Relaxed structures from a DFT study of these cases:
- an O vacancy near the interface of amorphous Al2O3 on amorphous InGaZn4O7
- an O vacancy with added H near the interface of amorphous Al2O3 on amorphous InGaZn4O7

They can include metastable forms and reference structures, such as a clean host or a free molecule. Learned potentials proposed many of the starting structures, and made any amorphous part.

A periodic cell (Al52Ga11HIn11O154Zn44, charge +1), relaxed in r2SCAN:
273
Lattice="11 0 0 0 11 0 0 0 25.5228" pbc="T T T"
O 5.497 3.688 0.014
Zn 3.589 4.351 0.064
H 0.039 2.648 0.197
O 8.681 7.815 0.203
In 7.835 5.756 0.382
Zn 2.249 6.958 0.366
Zn 5.191 8.534 0.399
Ga 6.573 0.423 0.547
Al 10.408 4.827 0.541
Zn 0.632 0.298 0.577
Zn 10.587 7.966 0.59
O 6.997 9.657 0.59
O 3.302 8.816 0.708
O 4.043 1.784 1.448
O 3.044 5.617 1.412
O 6.153 7.067 1.37
Zn 8.641 2.114 1.56
O 10.537 1.492 1.742
O 0.953 7.621 2.087
In 7.78 8.362 2.144
O 6.84 1.232 2.158
In 5.758 3.123 2.22
O 10.901 4.521 2.221
O 7.85 3.731 2.286
Zn 4.572 6.468 2.339
O 1.675 10.758 2.378
Zn 1.443 5.719 2.622
Zn 2.46 8.928 2.564
Ga 3.097 0.966 2.796
O 8.919 6.716 2.82
O 9.536 9.46 2.94
Zn 10.802 10.929 3.032
Zn 0.386 2.776 3.126
O 4.922 4.811 3.275
Zn 10.488 7.721 3.578
O 3.801 7.854 3.571
O 6.91 9.498 3.646
O 2.222 2.39 3.661
In 8.982 4.79 3.696
O 4.274 10.913 3.732
Zn 6.233 0.509 3.846
O 5.385 2.425 4.371
O 2 5.409 4.469
Zn 5.253 8.861 4.461
In 3.48 3.766 4.62
Ga 8.599 9.966 4.592
O 10.262 3.271 4.706
Zn 5.751 5.707 4.813
O 10.304 0.127 4.894
O 0.908 8.351 4.862
Zn 2.606 7.276 5.061
O 9.995 6.167 5.228
O 7.643 0.4 5.319
O 7.557 4.979 5.292
Zn 4.242 0.548 5.593
O 6.347 7.343 5.583
Zn 0.867 10.21 5.602
O 8.954 8.554 5.713
In 0.438 4.731 5.788
Zn 9.453 1.602 5.91
Ga 8.134 6.804 5.918
O 4.661 4.625 6.071
O 2.432 0.201 6.215
In 6.435 3.192 6.165
O 5.006 9.753 6.179
O 1.898 3.521 6.681
In 10.726 7.794 6.653
O 3.287 7.696 6.816
Zn 6.601 10.812 6.889
O 5.354 1.436 6.988
Zn 1.573 1.621 7.111
O 8.194 2.426 7.136
Zn 5.428 8.145 7.247
Zn 3.011 9.584 7.35
O 0.656 6.077 7.506
O 0.732 9.419 7.471
O 10.732 1.461 7.608
O 8.77 6.912 7.748
Zn 4.7 5.115 7.948
O 6.265 4.03 8.191
Zn 2.392 6.806 8.245
O 6.748 9.588 8.384
Ga 2.004 3.849 8.538
O 5.612 6.745 8.545
Zn 4.262 1.2 8.566
Zn 9.736 2.844 8.557
Zn 0.056 10.805 8.646
Zn 7.028 2.366 8.797
O 2.601 2.13 8.927
Zn 7.312 5.613 8.86
O 3.886 10.311 8.932
Zn 10.285 5.695 8.988
O 3.161 5.122 9.141
In 8.347 8.512 9.165
O 8.815 4.461 9.329
O 0.431 3.967 9.455
O 9.52 10.141 9.702
O 5.709 1.415 9.921
O 2.387 7.729 9.878
O 8.584 2.05 10.082
Zn 5.699 10.231 10.056
O 10.442 7.157 10.253
O 1.171 10.974 10.252
O 7.531 7.072 10.428
Zn 5.521 7.285 10.398
In 2.853 9.624 10.684
Ga 8.569 0.38 10.824
In 2.137 1.715 10.989
Ga 8.438 3.694 11.106
Ga 1.082 7.281 11.061
Zn 3.471 5.139 11.206
O 4.771 8.854 11.247
O 6.613 3.93 11.325
O 7.186 10.346 11.315
Ga 5.416 2.5 11.368
Zn 0.427 4.41 11.407
Zn 10.794 10.004 11.415
O 3.719 3.221 11.577
Zn 8.986 6.967 11.732
O 3.481 0.336 11.803
O 9.616 4.959 11.835
O 4.933 6.16 11.955
O 1.705 5.795 12.066
O 1.192 8.828 12.051
O 9.769 0.428 12.208
O 0.719 2.665 12.178
O 9.389 8.657 12.664
Zn 6.478 5.331 12.75
O 8.442 2.666 12.879
Zn 4.72 7.867 12.978
Zn 7.728 9.599 13.008
O 5.629 1.638 13.101
Ga 10.166 2 13.135
Al 4.108 0.575 13.403
O 8.002 6.254 13.606
Zn 0.007 8.617 13.695
Zn 9.681 5.327 13.787
O 3.004 7.571 13.897
Zn 4.253 3.323 13.967
Al 1.995 6.115 14.028
Ga 7.074 2.453 14.086
O 6.327 8.349 14.099
Zn 1.541 2.716 14.167
O 3.172 1.706 14.273
O 6.131 4.098 14.302
O 2.665 4.461 14.266
O 0.224 6.708 14.257
O 4.21 10.027 14.32
O 10.528 3.763 14.374
O 0.162 1.3 14.465
O 7.193 10.669 14.586
O 1.218 9.672 14.836
Al 7.572 7.351 14.946
Al 2.841 8.976 14.939
Al 5.765 9.803 15.226
Al 0.349 0.034 15.577
O 7.744 1.926 15.74
Al 8.112 0.227 15.948
O 9.016 7.865 15.868
Al 5.844 4.793 16.021
O 4.329 5.744 16
O 1.835 6.08 16.04
O 9.69 10.46 15.958
O 4.529 3.285 16.14
Al 10.705 3.789 16.096
Al 0.184 6.752 16.086
Al 2.945 4.452 16.155
O 6.852 6.382 16.221
O 1.435 3.297 16.339
O 5.274 0.216 16.549
O 10.058 5.449 16.54
O 3.159 8.51 16.603
O 6.329 8.959 16.679
O 7.322 4.168 16.957
Al 9.713 9.013 16.981
O 0.878 0.541 17.103
Al 4.753 1.829 17.102
O 0.315 8.252 17.094
O 9.781 2.86 17.211
Al 8.428 5.472 17.396
Al 3.433 6.566 17.355
Al 7.865 2.548 17.505
Al 1.524 2.03 17.613
O 7.708 0.1 17.71
Al 6.366 7.534 17.767
O 3.06 4.769 17.933
Al 1.91 8.773 17.856
O 3.216 1.603 17.995
Al 6.04 10.315 17.955
O 6.094 2.358 18.214
O 4.965 6.651 18.412
O 7.733 6.683 18.519
O 2.364 7.269 18.61
O 9.483 9.523 18.681
O 2.218 10.126 18.938
Al 10.082 3.156 19.021
O 9.129 4.666 18.992
O 8.716 1.977 19.13
O 0.932 2.933 19.054
O 6 8.889 19.061
Al 8.899 0.205 19.218
O 5.069 0.177 19.338
Al 3.317 0.449 19.35
Al 2.582 4.287 19.509
Al 5.681 3.103 19.747
O 6.414 4.705 19.996
O 1.141 5.332 20.038
Al 8.155 5.733 20.017
Al 5.185 5.97 20.027
O 3.882 3.094 20.104
Al 10.014 8.604 20.083
O 0.739 8.497 20.23
O 10.707 0.351 20.297
Al 2.006 7.036 20.316
O 9.315 7.09 20.42
Al 5.062 8.669 20.537
Al 1.22 10.232 20.528
O 3.583 5.574 20.609
O 7.757 10.862 20.563
Al 6.096 0.372 20.854
O 3.346 8.319 20.931
O 2.513 0.49 20.96
O 10.238 3.202 21.132
O 5.894 7.176 21.148
O 5.793 2.066 21.202
Al 0.661 4.356 21.367
Al 10.69 1.474 21.689
O 9.554 9.269 21.665
O 5.325 10.001 21.651
O 8.408 5.476 21.832
Al 4.104 2.663 21.882
O 2.231 3.759 22.034
O 1.854 6.643 22.108
Al 9.068 7.211 22.171
Al 8.406 10.506 22.233
Al 9.164 4.085 22.465
Al 3.307 5.343 22.512
O 0.946 10.164 22.471
O 9.211 1.151 22.555
Al 3.03 8.035 22.695
Al 2.259 0.435 22.829
O 4.714 4.09 22.803
O 0.935 1.792 22.929
O 10.854 4.766 22.929
O 6.861 0.284 23.025
Al 6.023 7.179 23.043
O 7.716 7.859 23.026
O 3.809 1.363 23.082
O 4.247 6.806 23.125
O 10.479 7.504 23.213
O 7.731 3.346 23.338
Al 10.607 9.317 23.366
O 3.393 9.727 23.39
Al 5.17 10.388 23.418
Al 0.829 6.378 23.65
Al 7.91 1.6 23.653
Al 1.453 3.396 23.816
Al 6.108 4.172 23.924
O 8.99 9.963 23.923
O 2.23 5.134 24.072
O 6.54 5.833 24.132
O 5.841 8.776 24.078
O 1.953 7.842 24.19
Al 7.76 8.858 24.571
Al 2.295 9.484 24.879
O 2.239 0.288 24.957
O 5.067 0.303 25.02
O 2.632 2.823 24.988
O 10.983 3.4 25.105
O 0.386 9.552 25.15
Al 3.659 1.425 25.19
O 7.959 1.449 25.361
O 0.251 6.196 25.402

A periodic cell (Al52Ga11HIn11O154Zn44, charge +1), relaxed in r2SCAN:
273
Lattice="11 0 0 0 11 0 0 0 25.5228" pbc="T T T"
Al 3.642 1.354 0.081
O 5.541 3.721 0.107
Zn 3.657 4.399 0.1
Zn 0.565 1.416 0.187
O 8.657 7.795 0.172
In 7.965 5.696 0.372
Zn 5.153 8.576 0.395
Al 10.611 4.672 0.521
Zn 2.304 7.085 0.505
Zn 10.575 7.992 0.548
Ga 6.611 0.436 0.582
O 6.981 9.667 0.579
O 3.268 8.924 0.772
O 3.079 5.639 1.42
O 6.129 7.12 1.359
Zn 8.642 2.192 1.591
O 3.997 1.843 1.732
O 10.516 1.57 1.818
O 0.987 7.618 2.063
In 7.78 8.34 2.129
O 6.856 1.279 2.178
O 0.027 4.462 2.217
In 5.775 3.17 2.326
O 7.844 3.799 2.313
Zn 4.619 6.492 2.373
Zn 1.485 5.712 2.651
O 8.95 6.669 2.729
Zn 2.478 8.929 2.682
Zn 10.804 10.886 2.806
O 9.582 9.397 2.885
O 1.734 10.682 2.984
Ga 3.1 0.941 3.095
Zn 0.395 2.753 3.238
O 4.916 4.851 3.344
Zn 10.518 7.689 3.542
O 3.866 7.863 3.617
O 6.996 9.517 3.641
In 8.99 4.818 3.733
O 4.431 10.929 3.844
Zn 6.325 0.558 3.899
O 2.216 2.41 3.853
O 5.452 2.477 4.442
O 2.024 5.444 4.502
Zn 5.322 8.919 4.479
Ga 8.69 9.989 4.561
In 3.493 3.808 4.712
O 10.324 0.155 4.781
O 10.258 3.329 4.756
O 0.958 8.34 4.827
Zn 5.765 5.754 4.867
Zn 2.664 7.286 5.092
O 10.014 6.229 5.193
O 7.708 0.399 5.347
O 7.582 5.023 5.332
Zn 1 10.281 5.327
O 6.384 7.386 5.606
Zn 4.347 0.538 5.714
O 8.989 8.603 5.742
In 0.447 4.786 5.809
Zn 9.476 1.571 5.902
Ga 8.164 6.857 5.95
O 4.691 4.668 6.131
O 2.488 0.243 6.183
In 6.486 3.239 6.201
O 5.094 9.759 6.226
In 10.791 7.882 6.611
O 1.916 3.564 6.696
O 3.305 7.726 6.849
Zn 6.698 10.787 6.917
Zn 1.579 1.646 7.04
O 5.458 1.449 7.074
O 8.236 2.442 7.141
Zn 5.411 8.159 7.279
O 0.798 9.508 7.392
Zn 2.903 9.604 7.384
O 0.658 6.142 7.499
O 10.758 1.488 7.588
O 8.789 6.921 7.767
Zn 4.727 5.108 8.013
O 6.295 4.029 8.237
Zn 2.414 6.801 8.257
O 6.796 9.6 8.434
Zn 9.735 2.864 8.532
Zn 4.27 1.18 8.581
Ga 2.021 3.841 8.553
O 5.627 6.754 8.563
Zn 0.083 10.83 8.611
Zn 7.018 2.316 8.779
O 2.621 2.13 8.934
Zn 7.337 5.627 8.867
O 3.888 10.296 8.927
Zn 10.291 5.726 8.967
O 3.165 5.123 9.17
In 8.387 8.508 9.194
O 8.838 4.475 9.334
O 0.441 3.99 9.446
O 9.563 10.15 9.693
O 5.711 1.391 9.948
O 2.381 7.736 9.884
O 8.59 2.045 10.065
Zn 5.723 10.227 10.065
O 1.19 10.972 10.235
O 10.442 7.168 10.264
O 7.544 7.07 10.447
Zn 5.544 7.294 10.412
In 2.869 9.623 10.685
Ga 8.592 0.379 10.813
In 2.142 1.71 10.986
Ga 8.442 3.688 11.087
Ga 1.082 7.285 11.071
Zn 3.471 5.135 11.217
O 6.619 3.918 11.33
O 4.783 8.859 11.259
O 7.22 10.336 11.317
Ga 5.428 2.487 11.379
Zn 0.425 4.403 11.393
Zn 10.823 10.013 11.399
O 3.735 3.218 11.622
Zn 8.996 6.955 11.746
O 3.471 0.331 11.82
O 9.618 4.947 11.836
O 4.934 6.156 11.955
O 1.701 5.79 12.066
O 1.2 8.832 12.065
O 9.79 0.424 12.2
O 0.731 2.662 12.181
Zn 6.479 5.32 12.74
O 9.394 8.641 12.684
O 8.441 2.646 12.864
Zn 4.709 7.855 12.977
Zn 7.742 9.588 13.005
O 5.63 1.613 13.108
Ga 10.17 1.994 13.135
Al 4.106 0.557 13.416
O 7.995 6.231 13.607
Zn 0.013 8.62 13.7
Zn 9.673 5.304 13.78
Zn 4.234 3.319 13.919
O 2.993 7.548 13.895
Al 1.98 6.096 14.016
Ga 7.073 2.443 14.07
O 6.316 8.325 14.096
Zn 1.548 2.684 14.163
O 0.213 6.692 14.246
O 3.184 1.685 14.305
O 6.12 4.082 14.29
O 2.65 4.446 14.262
O 4.199 9.997 14.32
O 10.509 3.731 14.362
O 0.166 1.273 14.46
O 7.19 10.637 14.585
Al 7.556 7.326 14.938
Al 2.837 8.943 14.945
O 1.22 9.655 14.876
Al 5.761 9.772 15.212
Al 0.34 0.024 15.596
O 7.752 1.903 15.719
Al 8.112 0.203 15.936
O 8.992 7.833 15.87
Al 5.824 4.769 16.004
O 4.311 5.724 16.011
O 1.812 6.052 16.044
O 9.684 10.425 15.96
O 4.51 3.28 16.12
Al 10.689 3.766 16.08
Al 0.161 6.719 16.067
Al 2.929 4.437 16.151
O 6.83 6.359 16.214
O 1.42 3.292 16.325
O 5.254 0.184 16.526
O 10.034 5.42 16.518
O 3.149 8.439 16.603
O 6.307 8.933 16.677
O 7.311 4.149 16.941
Al 4.729 1.804 17.04
Al 9.686 8.978 16.984
O 0.815 0.573 17.127
O 0.283 8.202 17.09
O 9.778 2.839 17.206
Al 8.406 5.466 17.363
Al 3.419 6.533 17.369
Al 7.856 2.528 17.473
Al 1.506 2.047 17.606
O 7.695 0.073 17.695
Al 6.341 7.517 17.763
Al 1.877 8.681 17.826
Al 6.028 10.292 17.936
O 3.198 1.589 17.951
O 3.034 4.739 17.951
O 6.072 2.329 18.142
O 4.943 6.639 18.419
O 7.736 6.692 18.492
O 2.351 7.222 18.64
O 9.445 9.482 18.684
O 2.173 10.061 18.847
Al 10.059 3.131 19.01
O 9.109 4.652 18.984
O 8.671 1.97 19.105
O 0.935 2.961 19.052
O 5.971 8.877 19.065
Al 8.89 0.194 19.209
Al 3.282 0.377 19.238
O 5.036 0.161 19.302
Al 2.519 4.264 19.529
Al 5.673 3.116 19.641
O 6.377 4.717 19.933
Al 8.109 5.727 19.977
Al 5.136 5.965 20.035
O 3.896 3.107 20.116
O 1.075 5.341 20.099
Al 9.947 8.566 20.101
O 10.647 0.352 20.227
O 0.682 8.461 20.197
Al 1.964 7.036 20.351
Al 1.139 10.204 20.408
O 9.258 7.056 20.469
O 3.531 5.576 20.63
Al 5.035 8.666 20.553
O 7.733 10.854 20.55
Al 6.07 0.362 20.801
O 2.421 0.465 20.794
O 3.307 8.347 20.98
O 5.916 2.094 21.087
O 10.212 3.119 21.094
O 5.848 7.165 21.158
Al 0.562 4.324 21.383
O 5.29 10.015 21.645
Al 10.743 1.357 21.718
O 9.525 9.292 21.655
Al 4.312 2.617 21.825
O 8.306 5.393 21.774
O 2.12 3.786 22.031
O 1.828 6.673 22.162
Al 9.022 7.093 22.22
Al 8.356 10.503 22.219
Al 8.937 3.901 22.288
O 0.866 10.216 22.348
Al 3.275 5.347 22.505
Al 2.346 0.352 22.592
O 9.22 1.171 22.573
O 3.947 1.188 22.79
O 4.695 4.06 22.814
Al 3.021 8.078 22.76
O 1.057 1.697 22.946
O 6.822 0.319 23.023
O 10.559 4.655 22.953
O 7.686 7.819 23.039
O 4.219 6.805 23.141
Al 5.986 7.18 23.067
O 10.473 7.466 23.188
O 7.614 3.272 23.321
Al 10.558 9.317 23.328
Al 5.084 10.55 23.396
O 3.238 9.857 23.451
Al 7.903 1.557 23.694
Al 1.721 3.282 23.79
H 10.739 4.083 23.802
Al 0.912 6.493 23.751
O 8.914 9.965 23.89
Al 6.072 4.166 23.984
O 5.769 8.838 24.045
O 2.224 5.09 24.063
O 6.527 5.822 24.143
O 2.013 7.865 24.28
Al 7.709 8.854 24.565
O 2.952 2.767 24.89
O 0.218 3.327 24.971
O 0.31 9.526 25.017
Al 2.134 9.607 25.014
O 5.043 0.394 25.085
O 2.158 0.372 25.425
O 8.01 1.444 25.393
O 0.255 6.166 25.407

A periodic cell (Al52Ga11HIn11O154Zn44, charge +1), relaxed in r2SCAN:
273
Lattice="11 0 0 0 11 0 0 0 25.5228" pbc="T T T"
Zn 3.63 4.362 0.047
Al 3.632 1.361 0.061
O 5.568 3.76 0.115
Zn 0.548 1.303 0.233
O 8.672 7.767 0.205
Zn 2.277 6.992 0.381
Zn 5.092 8.684 0.367
Ga 6.63 0.445 0.543
Al 10.862 4.521 0.46
Zn 10.606 7.992 0.511
O 6.988 9.67 0.568
In 8.378 5.573 0.698
O 3.21 8.87 0.756
O 6.016 7.142 1.229
O 3.072 5.613 1.385
Zn 8.651 2.157 1.591
O 3.962 1.872 1.716
O 10.485 1.498 1.873
O 0.937 7.581 2.069
In 7.719 8.311 2.097
O 6.844 1.278 2.154
O 0.12 4.398 2.194
In 5.769 3.176 2.298
O 7.868 3.784 2.326
Zn 4.581 6.499 2.338
Zn 1.511 5.705 2.643
Zn 2.43 8.884 2.643
O 8.804 6.535 2.664
Zn 10.774 10.807 2.819
O 9.556 9.298 2.905
O 1.717 10.649 3.001
Ga 3.081 0.924 3.068
Zn 0.393 2.71 3.24
O 4.923 4.865 3.321
Zn 10.505 7.623 3.541
O 3.841 7.857 3.603
O 6.966 9.485 3.617
In 8.958 4.749 3.831
O 4.421 10.938 3.833
Zn 6.306 0.575 3.888
O 2.212 2.373 3.877
O 5.476 2.495 4.411
O 2.049 5.434 4.495
Zn 5.289 8.915 4.463
Ga 8.651 9.947 4.551
In 3.502 3.788 4.683
O 10.287 0.102 4.787
O 10.265 3.302 4.777
O 0.948 8.322 4.844
Zn 5.74 5.744 4.863
O 10.028 6.224 5.1
Zn 2.66 7.288 5.094
O 7.68 0.369 5.33
Zn 0.992 10.259 5.306
O 7.565 5.029 5.394
O 6.337 7.378 5.603
Zn 4.3 0.492 5.715
O 8.951 8.57 5.739
In 0.468 4.787 5.786
Zn 9.452 1.517 5.918
Ga 8.103 6.864 5.979
O 4.678 4.645 6.125
O 2.451 0.211 6.199
In 6.451 3.215 6.218
O 5.087 9.744 6.212
In 10.762 7.875 6.608
O 1.905 3.553 6.697
O 3.284 7.722 6.859
Zn 6.672 10.778 6.914
O 5.413 1.432 7.049
Zn 1.558 1.64 7.031
O 8.206 2.408 7.141
Zn 5.364 8.156 7.284
O 0.759 9.487 7.416
Zn 2.833 9.584 7.424
O 0.628 6.13 7.476
O 10.737 1.474 7.586
O 8.784 6.913 7.764
Zn 4.707 5.1 8.008
O 6.268 4.01 8.248
Zn 2.383 6.782 8.254
O 6.781 9.595 8.435
Zn 9.722 2.854 8.529
Zn 4.254 1.166 8.58
Ga 2.009 3.825 8.554
O 5.617 6.743 8.556
Zn 0.066 10.826 8.624
Zn 7.014 2.309 8.795
O 2.6 2.112 8.929
Zn 7.313 5.607 8.883
O 3.871 10.281 8.926
Zn 10.276 5.713 8.967
O 3.146 5.116 9.163
In 8.373 8.503 9.198
O 8.822 4.462 9.327
O 0.425 3.987 9.44
O 9.546 10.144 9.7
O 5.697 1.383 9.945
O 2.363 7.734 9.872
O 8.585 2.038 10.069
Zn 5.712 10.221 10.07
O 1.179 10.965 10.243
O 10.43 7.16 10.257
O 7.532 7.059 10.444
Zn 5.529 7.283 10.408
In 2.858 9.614 10.695
Ga 8.581 0.373 10.822
In 2.137 1.702 10.991
Ga 8.437 3.681 11.093
Ga 1.071 7.279 11.066
Zn 3.462 5.128 11.223
O 6.612 3.916 11.326
O 4.775 8.849 11.256
O 7.207 10.332 11.323
Ga 5.416 2.487 11.374
Zn 0.419 4.4 11.39
Zn 10.809 10.006 11.407
O 3.72 3.21 11.593
Zn 8.986 6.953 11.747
O 3.472 0.324 11.819
O 9.611 4.945 11.831
O 4.93 6.15 11.955
O 1.695 5.786 12.06
O 1.193 8.824 12.061
O 9.779 0.42 12.207
O 0.722 2.66 12.175
Zn 6.476 5.317 12.743
O 9.393 8.642 12.675
O 8.44 2.648 12.862
Zn 4.721 7.851 12.982
Zn 7.743 9.593 13.014
O 5.626 1.625 13.107
Ga 10.168 1.993 13.135
Al 4.108 0.559 13.414
O 7.996 6.235 13.604
Zn 0.009 8.614 13.702
Zn 9.672 5.303 13.779
O 2.996 7.55 13.883
Zn 4.248 3.312 13.955
Al 1.983 6.097 14.019
Ga 7.077 2.444 14.074
O 6.324 8.332 14.103
Zn 1.546 2.692 14.163
O 0.213 6.688 14.239
O 3.178 1.686 14.296
O 6.133 4.087 14.297
O 2.658 4.444 14.255
O 4.21 10.004 14.322
O 10.508 3.733 14.368
O 0.17 1.274 14.454
O 7.191 10.658 14.582
Al 7.568 7.33 14.943
Al 2.843 8.947 14.932
O 1.224 9.656 14.863
Al 5.771 9.783 15.222
Al 0.344 0.024 15.587
O 7.761 1.917 15.721
Al 8.117 0.216 15.938
O 9.02 7.831 15.856
Al 5.84 4.78 16.013
O 4.319 5.725 15.994
O 1.815 6.056 16.03
O 9.685 10.429 15.95
O 4.523 3.279 16.121
Al 10.692 3.772 16.087
Al 2.933 4.441 16.149
Al 0.159 6.726 16.063
O 6.838 6.373 16.221
O 1.424 3.294 16.325
O 5.265 0.194 16.539
O 10.043 5.425 16.533
O 3.165 8.446 16.586
O 6.367 8.958 16.678
O 7.324 4.158 16.955
Al 9.696 8.985 16.977
O 0.822 0.57 17.116
Al 4.743 1.817 17.062
O 0.295 8.212 17.081
O 9.779 2.85 17.216
Al 8.424 5.464 17.4
Al 3.439 6.54 17.355
Al 7.872 2.528 17.488
Al 1.507 2.044 17.607
O 7.71 0.119 17.702
Al 6.363 7.529 17.762
Al 1.891 8.691 17.812
O 3.053 4.745 17.94
Al 6.05 10.316 17.947
O 3.203 1.597 17.952
O 6.088 2.346 18.162
O 4.963 6.64 18.4
O 7.744 6.695 18.515
O 2.379 7.236 18.621
O 9.438 9.49 18.674
O 2.186 10.066 18.834
Al 10.077 3.152 19.025
O 9.121 4.662 19.005
O 5.952 8.889 19.047
O 8.701 1.986 19.134
O 0.932 2.943 19.052
Al 8.907 0.21 19.225
Al 3.292 0.382 19.236
O 5.049 0.178 19.32
Al 2.555 4.269 19.524
Al 5.705 3.136 19.667
O 6.4 4.745 19.955
O 1.123 5.34 20.041
Al 8.119 5.715 20.019
Al 5.153 5.99 20.024
O 3.924 3.124 20.108
Al 9.944 8.559 20.081
O 10.651 0.351 20.249
O 0.677 8.458 20.157
Al 1.968 7.035 20.323
Al 1.148 10.192 20.41
O 9.288 7.038 20.468
Al 4.994 8.711 20.523
O 3.562 5.595 20.631
O 7.737 10.865 20.552
Al 6.082 0.394 20.833
O 2.428 0.453 20.781
O 3.274 8.377 20.965
O 5.928 2.125 21.112
O 5.826 7.219 21.142
O 10.256 3.192 21.177
Al 0.626 4.417 21.404
O 9.493 9.257 21.648
O 5.306 10.02 21.646
Al 10.73 1.444 21.686
Al 4.298 2.652 21.839
O 8.285 5.454 21.854
O 2.192 3.787 22.019
O 1.811 6.657 22.129
Al 9.019 7.171 22.213
Al 8.368 10.522 22.222
O 0.915 10.126 22.345
Al 9.148 4.111 22.474
Al 3.291 5.363 22.512
Al 2.349 0.343 22.569
O 9.247 1.145 22.574
Al 2.932 8.1 22.739
O 3.972 1.168 22.751
O 4.773 4.097 22.816
O 1.075 1.67 22.882
O 10.761 4.879 22.903
O 6.828 0.378 23.008
Al 5.918 7.321 23
O 4.184 6.869 23.13
O 7.65 7.797 23.066
O 10.431 7.512 23.239
Al 10.572 9.329 23.34
O 7.731 3.376 23.396
Al 5.073 10.593 23.378
O 3.238 9.861 23.462
Al 7.939 1.618 23.661
Al 0.793 6.375 23.664
Al 1.661 3.267 23.765
O 8.906 9.947 23.887
Al 6.13 4.162 24.002
O 5.762 8.892 24.035
O 2.263 5.087 24.074
O 6.358 5.925 24.244
O 1.915 7.869 24.234
Al 7.724 8.83 24.578
O 3.018 2.741 24.759
O 0.337 3.133 25.04
O 0.289 9.587 25.048
Al 2.116 9.595 25
O 5.042 0.396 25.09
H 6.05 6.22 25.139
O 8.02 1.459 25.369
O 0.285 6.117 25.41
O 2.18 0.347 25.464
